Relaxed structures: Pnma CuSbS2(001) on Fd-3m Si(100)

2 cells of CuSbS2(001) on 3 of Si(100), with [010] along [011]; the film is strained by +1.9% and −4.7% in the plane and +0.4% along its normal. The learned potential PET-MAD placed the film on the substrate, for up to three pairs of terminations. DFT then relaxed up to 6 Å on each side of the interface, with the rest of the substrate held and the rest of the film rigid, and the same atoms of each slab alone.

The interface (16 Cu, 6 H, 32 S, 16 Sb and 51 Si atoms), relaxed in r2SCAN+rVV10:
121
Lattice="3.8403 0 0 0 11.5209 0 0 0 67.2" pbc="T T F"
H 1.923 1.66 7.627
H 1.923 5.5 7.627
H 1.923 9.34 7.627
H 1.915 3.691 8.777
H 1.915 7.531 8.777
H 1.915 11.371 8.777
Si 1.92 2.223 9.001
Si 1.92 6.063 9.001
Si 1.92 9.904 9.001
Si 3.839 1.896 10.292
Si 3.839 5.736 10.292
Si 3.839 9.576 10.292
Si 0 3.818 11.649
Si 0 7.658 11.649
Si 0 11.498 11.649
Si 1.92 0.002 13.005
Si 1.92 3.842 13.005
Si 1.92 7.683 13.005
Si 1.92 1.92 14.359
Si 1.92 5.76 14.359
Si 1.92 9.601 14.359
Si 0 1.92 15.717
Si 0 5.76 15.717
Si 0 9.601 15.717
Si 0 0 17.075
Si 0 3.84 17.075
Si 0 7.681 17.075
Si 1.92 0 18.433
Si 1.92 3.84 18.433
Si 1.92 7.681 18.433
Si 1.92 1.92 19.79
Si 1.92 5.76 19.79
Si 1.92 9.601 19.79
Si 0 1.92 21.148
Si 0 5.76 21.148
Si 0 9.601 21.148
Si 0 0 22.506
Si 0 3.84 22.506
Si 0 7.681 22.506
Si 1.92 0 23.864
Si 1.92 3.84 23.864
Si 1.92 7.681 23.864
Si 1.92 1.92 25.221
Si 1.92 5.76 25.221
Si 1.92 9.601 25.221
Si 0 1.948 26.566
Si 0 5.752 26.585
Si 0 9.56 26.586
Si 0.001 0.009 27.865
Si 3.84 3.843 27.97
Si 3.84 7.641 27.983
Si 1.922 11.486 29.199
Si 1.92 3.895 29.346
Si 1.92 7.593 29.355
Si 1.919 1.881 30.532
Si 1.927 9.592 30.538
Si 1.921 5.734 30.802
S 3.836 1.814 31.808
Sb 0.01 10.112 32.197
Sb 0.001 5.484 32.615
S 0.007 7.988 33.538
Cu 1.939 1.74 34.247
S 1.927 3.939 34.237
S 1.911 10.986 34.158
Cu 1.93 8.671 34.696
Cu 1.925 4.847 36.276
S 1.926 7.184 36.422
Cu 1.927 10.628 36.409
S 1.931 1.411 36.512
S 0.008 4.33 37.624
S 0.008 10.09 37.624
Sb 0.004 1.939 38.098
Sb 0.004 7.699 38.098
Sb 1.922 5.249 39.933
Sb 1.922 11.01 39.933
S 1.931 2.86 40.41
S 1.931 8.62 40.41
Cu 0.011 2.215 41.489
Cu 0.011 7.976 41.489
S 0.005 5.723 41.58
S 0.005 11.484 41.58
S 0.007 2.841 43.692
S 0.007 8.601 43.692
Cu 0.011 5.096 43.778
Cu 0.011 10.856 43.778
S 1.929 5.736 44.86
S 1.929 11.497 44.86
Sb 1.93 2.365 45.339
Sb 1.93 8.126 45.339
Sb 0.014 4.818 47.18
Sb 0.014 10.579 47.18
S 0.005 1.447 47.655
S 0.005 7.207 47.655
Cu 1.925 2.092 48.736
Cu 1.925 7.852 48.736
S 1.931 4.344 48.824
S 1.931 10.104 48.824
S 1.928 1.463 50.932
S 1.928 7.223 50.932
Cu 1.926 4.968 51.024
Cu 1.926 10.729 51.024
S 0.008 4.33 52.104
S 0.008 10.09 52.104
Sb 0.004 1.939 52.577
Sb 0.004 7.699 52.577
Sb 1.922 5.249 54.412
Sb 1.922 11.01 54.412
S 1.931 2.86 54.89
S 1.931 8.62 54.89
Cu 0.01 2.218 55.943
Cu 0.01 7.979 55.943
S 0.004 5.722 56.042
S 0.004 11.482 56.042
S 0.006 2.88 58.121
S 0.006 8.641 58.121
Cu 0.025 5.124 58.246
Cu 0.025 10.884 58.246
S 1.94 5.707 59.312
S 1.94 11.467 59.312
Sb 1.929 2.272 59.697
Sb 1.929 8.032 59.697

The strained slab of Pnma CuSbS2(001) alone (16 Cu, 32 S and 16 Sb atoms), relaxed in r2SCAN+rVV10:
64
Lattice="3.8403 0 0 0 11.5209 0 0 0 40.32" pbc="T T F"
Sb 0.011 4.884 6.687
Sb 0.009 10.644 6.686
S 0.01 1.442 7.098
S 0.01 7.203 7.097
Cu 1.93 2.017 8.158
Cu 1.93 7.777 8.157
S 1.931 4.256 8.254
S 1.929 10.016 8.254
S 1.925 1.426 10.357
Cu 1.927 4.927 10.427
S 1.925 7.187 10.357
Cu 1.927 10.687 10.426
S 0.007 4.292 11.526
S 0.007 10.052 11.526
Sb 0.003 1.901 11.999
Sb 0.003 7.661 11.999
Sb 1.921 5.212 13.835
Sb 1.921 10.972 13.835
S 1.93 2.822 14.312
S 1.93 8.582 14.312
Cu 0.009 2.178 15.391
Cu 0.009 7.938 15.391
S 0.004 5.685 15.481
S 0.004 11.446 15.481
S 0.006 2.803 17.593
S 0.006 8.564 17.593
Cu 0.009 5.058 17.68
Cu 0.009 10.818 17.68
S 1.927 5.698 18.761
S 1.927 11.459 18.761
Sb 1.928 2.327 19.24
Sb 1.928 8.088 19.24
Sb 0.013 4.78 21.081
Sb 0.013 10.541 21.081
S 0.004 1.409 21.556
S 0.004 7.17 21.556
Cu 1.924 2.054 22.637
Cu 1.924 7.815 22.637
S 1.93 4.306 22.726
S 1.93 10.067 22.726
S 1.927 1.425 24.834
S 1.927 7.186 24.834
Cu 1.925 4.931 24.925
Cu 1.925 10.691 24.925
S 0.007 4.292 26.005
S 0.007 10.052 26.005
Sb 0.003 1.901 26.478
Sb 0.003 7.661 26.478
Sb 1.921 5.212 28.314
Sb 1.921 10.972 28.314
S 1.93 2.822 28.791
S 1.93 8.582 28.791
Cu 0.009 2.18 29.845
Cu 0.009 7.941 29.845
S 0.002 5.684 29.944
S 0.002 11.444 29.944
S 0.005 2.842 32.023
S 0.005 8.603 32.023
Cu 0.023 5.086 32.148
Cu 0.023 10.846 32.148
S 1.939 5.669 33.213
S 1.939 11.43 33.213
Sb 1.927 2.234 33.599
Sb 1.927 7.994 33.599

The interface (16 Cu, 6 H, 32 S, 16 Sb and 51 Si atoms), relaxed in r2SCAN+rVV10:
121
Lattice="3.8403 0 0 0 11.5209 0 0 0 67.2" pbc="T T F"
H 1.923 1.66 7.533
H 1.923 5.5 7.533
H 1.923 9.34 7.533
H 1.915 3.691 8.683
H 1.915 7.531 8.683
H 1.915 11.371 8.683
Si 1.92 2.223 8.907
Si 1.92 6.063 8.907
Si 1.92 9.904 8.907
Si 3.839 1.896 10.198
Si 3.839 5.736 10.198
Si 3.839 9.576 10.198
Si 0 3.818 11.555
Si 0 7.658 11.555
Si 0 11.498 11.555
Si 1.92 0.002 12.911
Si 1.92 3.842 12.911
Si 1.92 7.683 12.911
Si 1.92 1.92 14.265
Si 1.92 5.76 14.265
Si 1.92 9.601 14.265
Si 0 1.92 15.623
Si 0 5.76 15.623
Si 0 9.601 15.623
Si 0 0 16.981
Si 0 3.84 16.981
Si 0 7.681 16.981
Si 1.92 0 18.338
Si 1.92 3.84 18.338
Si 1.92 7.681 18.338
Si 1.92 1.92 19.696
Si 1.92 5.76 19.696
Si 1.92 9.601 19.696
Si 0 1.92 21.054
Si 0 5.76 21.054
Si 0 9.601 21.054
Si 0 0 22.412
Si 0 3.84 22.412
Si 0 7.681 22.412
Si 1.92 0 23.769
Si 1.92 3.84 23.769
Si 1.92 7.681 23.769
Si 1.92 1.92 25.127
Si 1.92 5.76 25.127
Si 1.92 9.601 25.127
Si 0.001 1.879 26.49
Si 0.001 5.777 26.466
Si 0.003 9.621 26.503
Si 3.836 3.843 27.766
Si 3.834 7.684 27.843
Si 0.028 11.508 27.924
Si 1.914 3.758 29.09
Si 1.914 7.746 29.215
Si 1.959 0.044 29.313
Si 1.908 5.708 30.351
Si 2 2.013 30.617
Si 1.812 9.595 30.641
S 3.783 5.513 31.609
Cu 0.101 2.084 31.942
Cu 3.83 9.309 32.125
S 3.482 0.075 32.997
S 2.083 8.524 33.398
S 1.332 2.886 34.184
Sb 2.824 6.314 34.276
Sb 1.563 0.491 34.641
Sb 3.415 3.687 36.168
Sb 3.261 9.499 36.236
S 3.305 1.323 36.836
S 3.265 7.1 36.764
Cu 1.381 0.664 37.817
Cu 1.381 6.424 37.817
S 1.376 4.171 37.907
S 1.376 9.932 37.907
S 1.378 1.289 40.019
S 1.378 7.05 40.019
Cu 1.381 3.544 40.105
Cu 1.381 9.304 40.105
S 3.299 4.184 41.187
S 3.299 9.945 41.187
Sb 3.301 0.813 41.666
Sb 3.301 6.574 41.666
Sb 1.385 3.266 43.507
Sb 1.385 9.027 43.507
S 1.376 5.656 43.982
S 1.376 11.416 43.982
Cu 3.296 0.54 45.063
Cu 3.296 6.301 45.063
S 3.302 2.792 45.151
S 3.302 8.553 45.151
S 3.299 5.672 47.26
S 3.299 11.432 47.26
Cu 3.297 3.417 47.351
Cu 3.297 9.177 47.351
S 1.379 2.778 48.431
S 1.379 8.538 48.431
Sb 1.375 0.387 48.904
Sb 1.375 6.147 48.904
Sb 3.293 3.698 50.74
Sb 3.293 9.458 50.74
S 3.302 1.308 51.217
S 3.302 7.068 51.217
Cu 1.381 0.664 52.296
Cu 1.381 6.424 52.296
S 1.376 4.171 52.387
S 1.376 9.932 52.387
S 1.378 1.289 54.499
S 1.378 7.05 54.499
Cu 1.381 3.544 54.585
Cu 1.381 9.304 54.585
S 3.3 4.151 55.658
S 3.3 9.912 55.658
Sb 3.298 0.77 56.105
Sb 3.298 6.53 56.105
Sb 1.384 3.223 58.129
Sb 1.384 8.983 58.129
S 1.38 5.597 58.593
S 1.38 11.357 58.593
Cu 3.301 0.724 59.139
Cu 3.301 6.485 59.139
S 3.302 2.83 59.781
S 3.302 8.591 59.781

The strained slab of Pnma CuSbS2(001) alone (16 Cu, 32 S and 16 Sb atoms), relaxed in r2SCAN+rVV10:
64
Lattice="3.8403 0 0 0 11.5209 0 0 0 40.32" pbc="T T F"
S 3.356 0.012 6.551
S 3.356 5.777 6.556
Cu 3.355 3.658 7.189
Cu 3.354 9.415 7.188
S 1.435 2.789 7.762
S 1.434 8.55 7.77
Sb 1.436 0.405 8.198
Sb 1.436 6.165 8.205
Sb 3.351 3.667 10.248
Sb 3.351 9.43 10.248
S 3.355 1.289 10.671
S 3.355 7.05 10.672
Cu 1.437 0.686 11.775
Cu 1.437 6.447 11.775
S 1.431 4.194 11.866
S 1.431 9.955 11.866
S 1.433 1.312 13.978
S 1.433 7.072 13.978
Cu 1.436 3.567 14.064
Cu 1.436 9.327 14.064
S 3.355 4.207 15.146
S 3.355 9.968 15.146
Sb 3.356 0.836 15.625
Sb 3.356 6.597 15.625
Sb 1.44 3.289 17.466
Sb 1.44 9.05 17.466
S 1.431 5.679 17.941
S 1.431 11.439 17.941
Cu 3.351 0.563 19.022
Cu 3.351 6.323 19.022
S 3.357 2.815 19.11
S 3.357 8.576 19.11
S 3.354 5.695 21.218
S 3.354 11.455 21.218
Cu 3.352 3.44 21.31
Cu 3.352 9.2 21.31
S 1.434 2.801 22.39
S 1.434 8.561 22.39
Sb 1.43 0.41 22.863
Sb 1.43 6.17 22.863
Sb 3.348 3.72 24.698
Sb 3.348 9.481 24.698
S 3.357 1.331 25.176
S 3.357 7.091 25.176
Cu 1.437 0.686 26.255
S 1.431 4.194 26.345
Cu 1.437 6.447 26.255
S 1.431 9.955 26.345
S 1.433 1.312 28.457
Cu 1.436 3.567 28.543
S 1.433 7.072 28.457
Cu 1.436 9.327 28.543
S 3.355 4.174 29.617
S 3.355 9.934 29.617
Sb 3.353 0.793 30.063
Sb 3.353 6.553 30.063
Sb 1.439 3.246 32.088
Sb 1.439 9.006 32.088
S 1.435 5.62 32.551
S 1.435 11.38 32.551
Cu 3.356 0.747 33.098
Cu 3.356 6.508 33.098
S 3.357 2.853 33.739
S 3.357 8.614 33.739
